Relaxed surfaces of NiSb (P63/mmc)

Miller indices refer to the conventional cell with roughly a = 3.9 Å, c = 5.1 Å. A slab's termination, or an adsorbate's site, needn't be the most stable one. Unless it was free, the lattice is the bulk crystal's, which may come from another functional.

A (20-23) slab (36 Ni and 36 Sb atoms), relaxed in r2SCAN:
72
Lattice="7.8612 0 0 1.9653 14.4612 0 0 0 25.1259" pbc="T T F"
Sb 1.965 8.359 7.673
Sb 5.898 8.369 7.664
Sb 1.968 11.656 7.759
Sb 5.893 11.667 7.803
Ni 3.926 9.989 7.966
Ni 7.867 9.988 7.959
Sb 2.108 0.112 8.526
Sb 5.761 0.125 8.512
Ni 1.961 6.001 8.609
Ni 5.898 6.001 8.602
Sb 1.948 3.487 8.841
Sb 5.915 3.484 8.841
Ni 3.928 1.802 9.019
Ni 7.866 1.761 8.985
Ni 3.944 12.022 9.542
Ni 7.849 12.016 9.534
Ni 1.966 13.729 9.46
Sb 3.934 6.141 10.071
Sb 7.856 6.145 10.077
Ni 1.964 7.877 10.296
Ni 5.896 7.896 10.284
Sb 7.866 9.537 10.347
Sb 3.925 9.534 10.356
Ni 3.928 3.644 10.702
Ni 7.864 3.639 10.695
Sb 5.898 12.163 11.207
Ni 7.864 13.896 11.22
Sb 1.961 12.081 11.338
Ni 3.916 13.859 11.277
Sb 3.914 1.072 11.354
Sb 7.873 1.119 11.373
Ni 5.895 9.685 12.049
Ni 1.968 9.648 12.069
Sb 5.894 3.737 12.339
Sb 1.967 3.728 12.353
Ni 3.931 5.437 12.563
Ni 7.861 5.437 12.563
Sb 1.967 7.138 12.787
Sb 5.894 7.147 12.773
Ni 1.966 1.19 13.077
Ni 5.893 1.227 13.057
Sb 3.947 9.803 13.772
Sb 7.849 9.755 13.753
Ni 5.91 11.477 13.849
Sb 7.865 13.255 13.788
Ni 1.963 11.44 13.906
Sb 3.928 13.173 13.919
Ni 3.933 7.231 14.424
Ni 7.858 7.236 14.431
Sb 3.936 1.341 14.77
Sb 7.856 1.338 14.779
Ni 1.965 2.979 14.842
Ni 5.897 2.998 14.83
Sb 7.866 4.73 15.049
Sb 3.927 4.734 15.055
Ni 1.977 13.32 15.592
Ni 5.882 13.314 15.584
Ni 7.861 11.607 15.665
Ni 3.933 9.073 16.107
Ni 7.856 9.114 16.14
Sb 1.946 7.391 16.285
Sb 5.913 7.388 16.285
Ni 1.963 4.874 16.524
Ni 5.9 4.874 16.517
Sb 2.1 10.75 16.614
Sb 5.753 10.763 16.6
Ni 3.936 0.886 17.159
Ni 7.855 0.887 17.167
Sb 3.933 13.669 17.323
Sb 7.858 13.68 17.366
Sb 1.963 2.506 17.462
Sb 5.896 2.516 17.453

A (20-21) slab (28 Ni and 28 Sb atoms), relaxed in r2SCAN:
56
Lattice="7.8612 0 0 1.9653 10.7903 0 0 0 25.5856" pbc="T T F"
Sb 1.956 3.981 7.387
Sb 5.922 3.977 7.384
Ni 7.876 2.445 8.112
Ni 3.94 2.5 8.137
Sb 5.8 0.822 8.29
Sb 2.091 0.828 8.354
Ni 3.933 4.842 8.846
Ni 7.87 4.831 8.848
Sb 1.967 8.664 8.835
Sb 5.9 8.698 8.868
Ni 7.861 0.382 9.588
Ni 3.925 7.248 9.698
Ni 7.874 7.239 9.696
Sb 5.898 5.709 10.137
Sb 1.973 5.686 10.17
Ni 3.954 9.677 10.327
Ni 7.846 9.664 10.333
Sb 3.914 2.85 10.544
Sb 7.871 2.899 10.532
Ni 5.899 1.291 11.079
Ni 1.95 1.288 11.161
Sb 5.9 10.53 11.798
Ni 1.966 3.776 11.988
Ni 5.892 3.805 11.955
Sb 1.963 10.518 11.968
Sb 3.924 7.807 12.148
Sb 7.868 7.799 12.143
Ni 1.968 6.2 12.813
Ni 5.894 6.227 12.772
Sb 3.937 4.62 13.437
Sb 7.855 4.628 13.442
Sb 5.898 1.909 13.617
Ni 1.969 8.622 13.631
Ni 5.895 8.651 13.598
Sb 1.961 1.897 13.788
Ni 3.946 0.348 14.425
Ni 7.858 0.346 14.506
Sb 3.947 9.577 15.041
Sb 7.851 9.528 15.054
Ni 3.907 2.75 15.259
Ni 7.876 2.763 15.253
Sb 1.963 6.718 15.449
Sb 5.888 6.741 15.416
Ni 3.936 5.179 15.888
Ni 7.849 5.188 15.89
Ni 5.896 1.254 15.997
Sb 1.961 3.729 16.717
Ni 3.928 7.585 16.74
Ni 7.853 7.596 16.737
Sb 5.895 3.763 16.751
Sb 3.805 0.809 17.232
Sb 7.957 0.815 17.296
Ni 3.921 9.927 17.448
Ni 7.846 9.982 17.474
Sb 5.906 8.446 18.198
Sb 1.939 8.451 18.202

A (21-30) slab (16 Ni and 16 Sb atoms), relaxed in r2SCAN:
32
Lattice="5.1197 0 0 0 10.3993 0 0 0 24.5727" pbc="T T F"
Sb 1.361 7.775 7.453
Sb 3.921 5.985 7.937
Sb 1.361 1.756 8.658
Ni 0.031 3.84 8.669
Ni 2.691 3.84 8.669
Ni 1.361 9.701 9.023
Sb 3.921 9.658 9.182
Ni 0.085 7.448 9.738
Ni 2.637 7.448 9.738
Sb 1.361 5.27 10.184
Sb 3.921 2.911 10.602
Ni 0.117 0.742 10.921
Ni 2.605 0.742 10.921
Sb 1.361 8.909 11.539
Sb 3.921 6.704 11.872
Ni 0.081 4.457 12.286
Ni 2.641 4.457 12.286
Sb 1.361 2.21 12.701
Sb 3.921 0.005 13.034
Ni 0.045 8.172 13.652
Ni 2.677 8.172 13.652
Sb 1.361 6.003 13.97
Sb 3.921 3.644 14.388
Ni 0.077 1.465 14.835
Ni 2.645 1.465 14.835
Sb 1.361 9.655 15.39
Ni 3.921 9.612 15.549
Ni 0.131 5.074 15.903
Ni 2.591 5.074 15.903
Sb 3.921 7.158 15.915
Sb 1.361 2.929 16.636
Sb 3.921 1.138 17.119

A (31-40) slab (22 Ni and 22 Sb atoms), relaxed in r2SCAN:
44
Lattice="5.1197 0 0 0 14.1719 0 0 0 24.665" pbc="T T F"
Sb 3.899 5.973 7.571
Sb 1.339 11.545 7.715
Ni 0.041 3.921 8.319
Ni 2.638 3.921 8.32
Sb 3.899 9.846 8.38
Sb 1.339 1.819 8.483
Ni 0.008 7.648 9.149
Ni 2.67 7.648 9.149
Ni 1.339 13.604 9.102
Sb 3.899 13.594 9.246
Sb 1.339 5.57 9.619
Ni 0.067 11.444 10.025
Ni 2.611 11.444 10.025
Sb 3.899 3.198 10.317
Sb 1.339 9.265 10.586
Ni 0.094 1.063 10.836
Ni 2.584 1.063 10.835
Sb 3.899 7.077 11.294
Sb 1.339 13.07 11.67
Ni 0.063 4.899 11.849
Ni 2.615 4.899 11.849
Sb 3.899 10.924 12.21
Sb 1.339 2.703 12.455
Ni 0.055 8.728 12.816
Ni 2.623 8.728 12.816
Sb 3.899 0.556 12.995
Sb 1.339 6.55 13.371
Ni 0.024 12.564 13.83
Ni 2.654 12.564 13.83
Sb 3.899 4.362 14.079
Sb 1.339 10.429 14.348
Ni 0.051 2.183 14.64
Ni 2.627 2.183 14.64
Sb 3.899 8.057 15.046
Sb 1.339 0.033 15.419
Ni 0.11 5.979 15.516
Ni 2.568 5.979 15.516
Ni 3.899 0.023 15.563
Sb 3.899 11.808 16.182
Sb 1.339 3.781 16.285
Ni 0.078 9.705 16.345
Ni 2.6 9.706 16.346
Sb 3.899 2.082 16.95
Sb 1.339 7.654 17.094

A (10-12) slab (14 Ni and 14 Sb atoms), relaxed in r2SCAN:
28
Lattice="3.9306 0 0 0 8.5182 0 0 0 27.2373" pbc="T T F"
Sb 1.965 8.257 7.117
Ni 0 1.381 7.597
Sb 1.965 3.141 7.65
Ni 1.965 5.718 7.684
Sb 0 5.639 9.151
Ni 0 3.06 9.498
Ni 1.965 7.371 9.599
Sb 0 0.466 9.876
Sb 1.965 2.932 11.162
Ni 0 4.612 11.548
Ni 1.965 0.363 11.622
Sb 1.965 6.289 11.921
Sb 0 0.221 13.316
Ni 1.965 1.895 13.619
Ni 0 6.154 13.619
Sb 0 3.569 13.921
Sb 1.965 6.019 15.316
Ni 1.965 3.427 15.615
Ni 0 7.696 15.689
Sb 1.965 0.858 16.075
Sb 0 3.324 17.361
Ni 1.965 4.937 17.638
Ni 0 0.73 17.739
Sb 0 6.669 18.087
Sb 1.965 0.649 19.587
Ni 0 2.409 19.64
Ni 1.965 6.59 19.553
Sb 1.965 4.051 20.12

A (11-23) slab (16 Ni and 16 Sb atoms), relaxed in r2SCAN with the first 12 atoms held:
32
Lattice="6.808 0 0 3.404 7.8085 0 0 0 24.2663" pbc="T T F"
Sb 2.269 1.228 10.361
Ni 6.808 6.713 10.684
Sb 7.943 4.39 11.006
Ni 6.808 2.067 11.328
Sb 9.077 7.553 11.65
Ni 3.404 5.23 11.972
Sb 4.539 2.906 12.294
Ni 3.404 0.583 12.616
Sb 5.673 6.069 12.938
Ni 6.808 3.746 13.261
Sb 1.135 1.423 13.583
Ni 3.404 6.908 13.905
Sb 1.179 0.731 7.212
Ni 3.246 6.463 7.694
Sb 2.267 4.12 7.774
Ni 3.266 1.807 8.186
Sb 7.805 7.329 8.333
Sb 5.686 2.662 8.816
Ni 6.868 4.932 8.848
Ni 6.806 0.411 9.471
Sb 4.574 5.807 9.619
Ni 3.412 3.54 10.092
Sb 2.232 4.608 14.289
Ni 3.435 2.204 14.493
Ni 6.738 5.468 15.118
Sb 8.128 7.743 15.109
Ni 5.734 7.75 15.212
Sb 5.78 3.124 15.61
Ni 6.915 0.893 15.821
Ni 3.537 3.962 16.236
Sb 4.29 6.288 16.51
Sb 2.18 1.968 16.82

A (21-31) slab (36 Ni and 36 Sb atoms), relaxed in r2SCAN:
72
Lattice="8.5182 0 0 -0.713 12.8893 0 0 0 25.5101" pbc="T T F"
Sb 3.701 4.797 7.702
Sb 6.784 10.37 7.738
Sb 3.331 11.186 7.66
Sb 7.244 4.119 7.927
Ni 0.815 10.909 8.009
Ni 1.181 4.529 8.065
Ni 2.74 2.64 8.562
Ni 2.36 9.014 8.554
Sb 1.791 0.385 8.83
Sb 6.74 1.088 8.777
Sb 6.436 7.442 8.861
Sb 1.269 6.792 8.985
Ni 4.284 0.567 9.091
Ni 3.872 6.992 9.11
Ni 7.557 12.06 9.384
Ni 5.074 11.481 9.543
Ni 5.493 5.097 9.588
Sb 1.02 3.421 10.218
Sb 0.678 9.881 10.204
Sb 4.452 2.819 10.328
Ni 6.992 3.189 10.338
Sb 4.084 9.236 10.311
Ni 6.639 9.654 10.305
Ni 8.45 1.194 10.94
Ni -0.407 7.636 10.895
Ni 1.208 5.719 11.427
Sb 3.787 5.994 11.401
Ni 0.843 12.169 11.394
Sb 3.419 12.437 11.371
Sb 7.116 5.393 11.644
Sb 6.715 11.827 11.717
Ni 2.757 3.722 12.137
Ni 2.367 10.177 12.131
Sb 6.827 2.155 12.684
Sb 6.479 8.588 12.663
Sb 1.691 1.441 12.826
Ni 4.259 1.798 12.755
Sb 1.326 7.897 12.847
Ni 3.903 8.243 12.755
Ni 5.438 6.308 13.379
Ni 5.048 12.763 13.373
Sb 1.09 4.659 13.793
Sb 0.69 11.092 13.866
Sb 4.386 4.048 14.139
Ni 6.962 4.316 14.116
Sb 4.018 10.491 14.109
Ni 6.597 10.767 14.083
Ni 0.068 2.402 14.57
Ni -0.306 8.849 14.615
Ni 1.526 0.407 15.172
Sb 4.066 0.777 15.182
Ni 1.166 6.831 15.205
Sb 3.721 7.249 15.199
Sb 7.498 0.175 15.292
Sb 7.128 6.605 15.307
Ni 2.312 11.388 15.922
Ni 2.731 5.004 15.967
Ni 0.248 4.425 16.126
Ni 4.235 3.029 16.419
Ni 3.933 9.494 16.4
Sb 6.536 9.693 16.525
Sb 1.369 9.043 16.65
Sb 1.778 2.507 16.733
Sb 6.727 3.21 16.68
Ni 5.778 0.956 16.948
Ni 5.445 7.471 16.956
Ni 6.624 11.956 17.445
Ni 6.991 5.576 17.501
Sb 0.561 12.366 17.583
Sb 4.474 5.299 17.85
Sb 1.021 6.115 17.772
Sb 4.104 11.688 17.808
